Relaxed structures: Pbcn CaNb2O6(100) on F-43m AlAs(110)

3 cells of CaNb2O6(100) on 4 of AlAs(110), with [010] along [001]; the film is strained by +2.6% and −1.2% in the plane and −0.9% along its normal. The learned potential PET-MAD placed the film on the substrate, for up to three pairs of terminations. DFT then relaxed up to 6 Å on each side of the interface, with the rest of the substrate held and the rest of the film rigid, and the same atoms of each slab alone.

The interface (36 Al, 36 As, 18 Ca, 36 Nb and 108 O atoms), relaxed in r2SCAN+rVV10:
234
Lattice="0 5.6672 0 -16.0292 0 0 0 0 53.76" pbc="T T F"
As -14.03 4.08 7.02
As -10.022 4.08 7.02
As -6.015 4.08 7.02
As -2.008 4.08 7.02
Al -12.025 5.238 7.699
Al -8.018 5.238 7.699
Al -4.011 5.238 7.699
Al -0.003 5.238 7.699
Al -14.025 2.849 9.142
Al -10.018 2.849 9.142
Al -6.01 2.849 9.142
Al -2.003 2.849 9.142
As -12.023 1.425 9.255
As -8.015 1.425 9.255
As -4.008 1.425 9.255
As -0.001 1.425 9.255
As -14.025 4.222 11.218
As -10.017 4.222 11.218
As -6.01 4.222 11.218
As -2.003 4.222 11.218
Al -12.02 5.653 11.258
Al -8.013 5.653 11.258
Al -4.006 5.653 11.258
Al 0.002 5.653 11.258
As -12.022 1.417 13.241
As -8.015 1.417 13.241
As -4.007 1.417 13.241
As 0 1.417 13.241
Al -14.026 2.834 13.241
Al -10.018 2.834 13.241
Al -6.011 2.834 13.241
Al -2.004 2.834 13.241
Al -12.022 0 15.244
Al -8.015 0 15.244
Al -4.007 0 15.244
Al 0 0 15.244
As -14.026 4.25 15.244
As -10.018 4.25 15.244
As -6.011 4.25 15.244
As -2.004 4.25 15.244
As -12.022 1.417 17.248
As -8.015 1.417 17.248
As -4.007 1.417 17.248
As 0 1.417 17.248
Al -14.026 2.834 17.248
Al -10.018 2.834 17.248
Al -6.011 2.834 17.248
Al -2.004 2.834 17.248
As -1.969 4.246 19.238
As -10.039 4.258 19.23
As -6.006 4.271 19.21
Al -12.062 5.661 19.24
Al -8.025 5.659 19.217
Al -3.977 5.662 19.241
As -14.056 4.231 19.272
Al -16.022 0.048 19.358
As -12.074 1.461 21.246
As -8.029 1.477 21.2
As -3.972 1.501 21.215
Al -10.055 2.857 21.24
Al -5.998 2.878 21.208
Al -14.133 2.865 21.338
Al -1.888 2.851 21.263
As -16.016 1.308 21.544
Al -12.06 5.242 22.757
Al -8.091 5.322 22.755
Al -3.981 5.391 22.831
As -6.027 4.244 23.23
As -2.014 4.197 23.248
As -10.029 4.096 23.341
As -13.964 4.025 23.472
Al -15.961 5.408 23.766
Ca -1.087 2.384 25.248
Ca -11.838 2.461 25.229
O -0.199 0.306 25.437
Ca -6.393 2.311 25.356
O -5.466 0.502 26.138
O -10.957 0.598 26.056
O -8.275 1.636 26.24
O -13.636 1.694 26.286
O -7.485 4.222 26.348
O -2.767 1.629 26.361
O -12.869 4.287 26.387
O -2.186 4.309 26.369
O -4.899 3.449 26.471
O -15.69 3.486 26.459
O -10.336 3.501 26.455
Nb -0.695 5.023 27.178
Nb -8.744 2.944 27.349
Nb -6.003 4.967 27.326
Nb -11.354 5.058 27.291
Nb -3.354 2.922 27.445
Nb -14.035 2.992 27.423
O -9.601 4.813 28.448
O -14.968 4.858 28.404
O -6.955 3.104 28.516
O -1.56 3.221 28.514
O -4.231 4.773 28.487
O -1.52 0.331 28.607
O -12.326 3.139 28.557
O -12.284 0.314 28.719
O -6.915 0.281 28.725
O -9.612 1.935 28.771
O -4.251 1.915 28.798
O -14.974 1.958 28.782
Nb -14.023 0.066 29.881
Nb -8.685 0.061 29.88
Nb -3.345 0.075 29.901
Nb -11.349 2.142 29.873
Nb -6.034 2.145 29.876
Nb -0.657 2.156 29.864
O -15.546 0.71 30.878
O -10.203 0.71 30.878
O -4.86 0.71 30.878
O -12.876 1.474 30.875
O -7.532 1.474 30.875
O -2.189 1.474 30.875
O -10.826 3.402 31.009
O -5.483 3.402 31.009
O -0.14 3.402 31.009
O -13.499 4.447 31.008
O -8.155 4.447 31.008
O -2.812 4.447 31.008
Ca -14.337 2.645 32.326
Ca -8.994 2.645 32.326
Ca -3.651 2.645 32.326
Ca -11.67 5.205 32.326
Ca -6.327 5.205 32.326
Ca -0.984 5.205 32.326
O -12.508 3.407 33.649
O -7.165 3.407 33.649
O -1.822 3.407 33.649
O -15.179 4.446 33.644
O -9.836 4.446 33.644
O -4.493 4.446 33.644
O -13.133 0.714 33.775
O -7.79 0.714 33.775
O -2.447 0.714 33.775
O -15.803 1.473 33.775
O -10.46 1.473 33.775
O -5.117 1.473 33.775
Nb -14.642 0.048 34.774
Nb -9.299 0.048 34.774
Nb -3.956 0.048 34.774
Nb -11.969 2.136 34.776
Nb -6.626 2.136 34.776
Nb -1.283 2.136 34.776
O -11.072 0.278 35.904
O -5.729 0.278 35.904
O -0.386 0.278 35.904
O -13.737 1.903 35.91
O -8.394 1.903 35.91
O -3.051 1.903 35.91
O -11.066 3.111 36.171
O -5.723 3.111 36.171
O -0.38 3.111 36.171
O -13.74 4.739 36.171
O -8.397 4.739 36.171
O -3.054 4.739 36.171
Nb -14.64 2.882 37.303
Nb -9.297 2.882 37.303
Nb -3.954 2.882 37.303
Nb -11.971 4.97 37.304
Nb -6.628 4.97 37.304
Nb -1.285 4.97 37.304
O -13.13 3.545 38.302
O -7.787 3.545 38.302
O -2.444 3.545 38.302
O -15.801 4.308 38.301
O -10.458 4.308 38.301
O -5.115 4.308 38.301
O -12.508 0.573 38.433
O -7.165 0.573 38.433
O -1.822 0.573 38.433
O -15.178 1.613 38.433
O -9.835 1.613 38.433
O -4.492 1.613 38.433
Ca -11.665 2.37 39.751
Ca -6.321 2.37 39.751
Ca -0.978 2.37 39.751
Ca -14.339 5.481 39.752
Ca -8.996 5.481 39.752
Ca -3.653 5.481 39.752
O -10.825 0.566 41.068
O -5.482 0.566 41.068
O -0.139 0.566 41.068
O -13.496 1.615 41.072
O -8.152 1.615 41.072
O -2.81 1.615 41.072
O -15.55 3.539 41.205
O -10.207 3.539 41.205
O -4.864 3.539 41.205
O -12.88 4.309 41.206
O -7.537 4.309 41.206
O -2.194 4.309 41.206
Nb -14.034 2.878 42.202
Nb -8.691 2.878 42.202
Nb -3.348 2.878 42.202
Nb -11.36 4.96 42.198
Nb -6.017 4.96 42.198
Nb -0.673 4.96 42.198
O -12.279 3.106 43.327
O -6.936 3.106 43.327
O -1.593 3.106 43.327
O -14.949 4.723 43.362
O -9.606 4.723 43.362
O -4.263 4.723 43.362
O -12.265 0.249 43.615
O -6.922 0.249 43.615
O -1.579 0.249 43.615
O -14.952 1.897 43.577
O -9.609 1.897 43.577
O -4.266 1.897 43.577
Nb -11.377 2.089 44.701
Nb -6.033 2.089 44.701
Nb -0.69 2.089 44.701
Nb -14.028 0.012 44.772
Nb -8.685 0.012 44.772
Nb -3.342 0.012 44.772
O -12.907 1.489 45.69
O -7.564 1.489 45.69
O -2.221 1.489 45.69
O -15.47 0.79 45.771
O -10.127 0.79 45.771
O -4.784 0.79 45.771
O -10.903 3.356 45.854
O -5.56 3.356 45.854
O -0.217 3.356 45.854
O -13.555 4.444 45.951
O -8.212 4.444 45.951
O -2.869 4.444 45.951
Ca -14.404 2.628 46.743
Ca -9.061 2.628 46.743
Ca -3.718 2.628 46.743

The strained slab of Pbcn CaNb2O6(100) alone (18 Ca, 36 Nb and 108 O atoms), relaxed in r2SCAN+rVV10:
162
Lattice="0 5.6672 0 -16.0292 0 0 0 0 34.56" pbc="T T F"
Ca -11.739 2.4 6.597
Ca -6.396 2.399 6.597
Ca -1.053 2.399 6.597
O -10.87 0.588 7.366
O -5.527 0.588 7.366
O -0.184 0.588 7.366
O -13.579 1.672 7.475
O -8.236 1.672 7.475
O -2.893 1.672 7.475
O -12.798 4.241 7.55
O -7.455 4.241 7.55
O -2.112 4.24 7.55
O -15.579 3.548 7.62
O -10.236 3.548 7.62
O -4.893 3.548 7.62
Nb -11.344 5.023 8.549
Nb -6 5.023 8.549
Nb -0.657 5.023 8.549
Nb -14.046 2.953 8.62
Nb -8.703 2.953 8.62
Nb -3.36 2.953 8.62
O -12.287 3.131 9.744
O -6.944 3.131 9.744
O -1.601 3.131 9.744
O -14.942 4.786 9.706
O -9.599 4.787 9.706
O -4.256 4.786 9.706
O -12.28 0.303 9.956
O -6.937 0.303 9.956
O -1.593 0.303 9.956
O -14.959 1.936 9.995
O -9.616 1.936 9.995
O -4.273 1.936 9.995
Nb -14.023 0.077 11.123
Nb -8.68 0.077 11.123
Nb -3.337 0.077 11.123
Nb -11.354 2.154 11.117
Nb -6.011 2.154 11.117
Nb -0.668 2.154 11.117
O -15.548 0.726 12.118
O -10.205 0.726 12.118
O -4.862 0.726 12.118
O -12.877 1.49 12.116
O -7.534 1.49 12.116
O -2.191 1.49 12.116
O -10.828 3.418 12.25
O -5.485 3.418 12.25
O -0.142 3.418 12.25
O -13.5 4.464 12.249
O -8.157 4.464 12.249
O -2.814 4.464 12.249
Ca -14.339 2.662 13.567
Ca -8.996 2.662 13.567
Ca -3.653 2.662 13.567
Ca -11.672 5.222 13.567
Ca -6.329 5.222 13.567
Ca -0.986 5.222 13.567
O -12.51 3.424 14.889
O -7.167 3.424 14.889
O -1.824 3.424 14.889
O -15.18 4.463 14.884
O -9.837 4.463 14.884
O -4.494 4.463 14.884
O -13.135 0.731 15.015
O -7.792 0.731 15.015
O -2.449 0.731 15.015
O -15.805 1.49 15.015
O -10.461 1.49 15.015
O -5.118 1.49 15.015
Nb -14.644 0.065 16.015
Nb -9.301 0.065 16.015
Nb -3.958 0.065 16.015
Nb -11.97 2.152 16.016
Nb -6.627 2.152 16.016
Nb -1.284 2.152 16.016
O -11.074 0.295 17.144
O -5.731 0.295 17.144
O -0.388 0.295 17.144
O -13.739 1.92 17.15
O -8.396 1.92 17.15
O -3.053 1.92 17.15
O -11.068 3.128 17.412
O -5.725 3.128 17.412
O -0.382 3.128 17.412
O -13.742 4.755 17.411
O -8.398 4.755 17.411
O -3.055 4.755 17.411
Nb -14.642 2.899 18.544
Nb -9.299 2.899 18.544
Nb -3.956 2.899 18.544
Nb -11.973 4.986 18.545
Nb -6.63 4.986 18.545
Nb -1.287 4.986 18.545
O -13.132 3.562 19.542
O -7.789 3.562 19.542
O -2.446 3.562 19.542
O -15.803 4.324 19.541
O -10.46 4.324 19.541
O -5.117 4.324 19.541
O -12.51 0.589 19.674
O -7.167 0.589 19.674
O -1.824 0.589 19.674
O -15.18 1.63 19.674
O -9.837 1.63 19.674
O -4.494 1.63 19.674
Ca -11.666 2.387 20.992
Ca -6.323 2.387 20.992
Ca -0.98 2.387 20.992
Ca -14.341 5.497 20.993
Ca -8.998 5.497 20.993
Ca -3.655 5.497 20.993
O -10.827 0.583 22.308
O -5.484 0.583 22.308
O -0.141 0.583 22.308
O -13.497 1.632 22.312
O -8.154 1.632 22.312
O -2.811 1.632 22.312
O -15.552 3.556 22.445
O -10.209 3.556 22.445
O -4.866 3.556 22.445
O -12.882 4.326 22.447
O -7.539 4.326 22.447
O -2.196 4.326 22.447
Nb -14.036 2.895 23.443
Nb -8.693 2.895 23.443
Nb -3.35 2.895 23.443
Nb -11.361 4.976 23.439
Nb -6.018 4.976 23.439
Nb -0.675 4.976 23.439
O -12.281 3.122 24.567
O -6.938 3.122 24.567
O -1.595 3.122 24.567
O -14.951 4.74 24.603
O -9.608 4.74 24.603
O -4.265 4.74 24.603
O -14.954 1.914 24.817
O -9.611 1.914 24.817
O -4.268 1.914 24.817
O -12.267 0.265 24.856
O -6.924 0.265 24.856
O -1.581 0.265 24.856
Nb -11.378 2.105 25.941
Nb -6.035 2.105 25.941
Nb -0.692 2.105 25.941
Nb -14.03 0.029 26.013
Nb -8.687 0.029 26.013
Nb -3.344 0.029 26.013
O -12.909 1.506 26.93
O -7.566 1.506 26.93
O -2.223 1.506 26.93
O -15.472 0.806 27.012
O -10.129 0.806 27.012
O -4.786 0.806 27.012
O -10.905 3.373 27.095
O -5.562 3.373 27.095
O -0.219 3.373 27.095
O -13.557 4.461 27.191
O -8.214 4.461 27.191
O -2.871 4.461 27.191
Ca -14.406 2.645 27.984
Ca -9.063 2.645 27.984
Ca -3.72 2.645 27.984
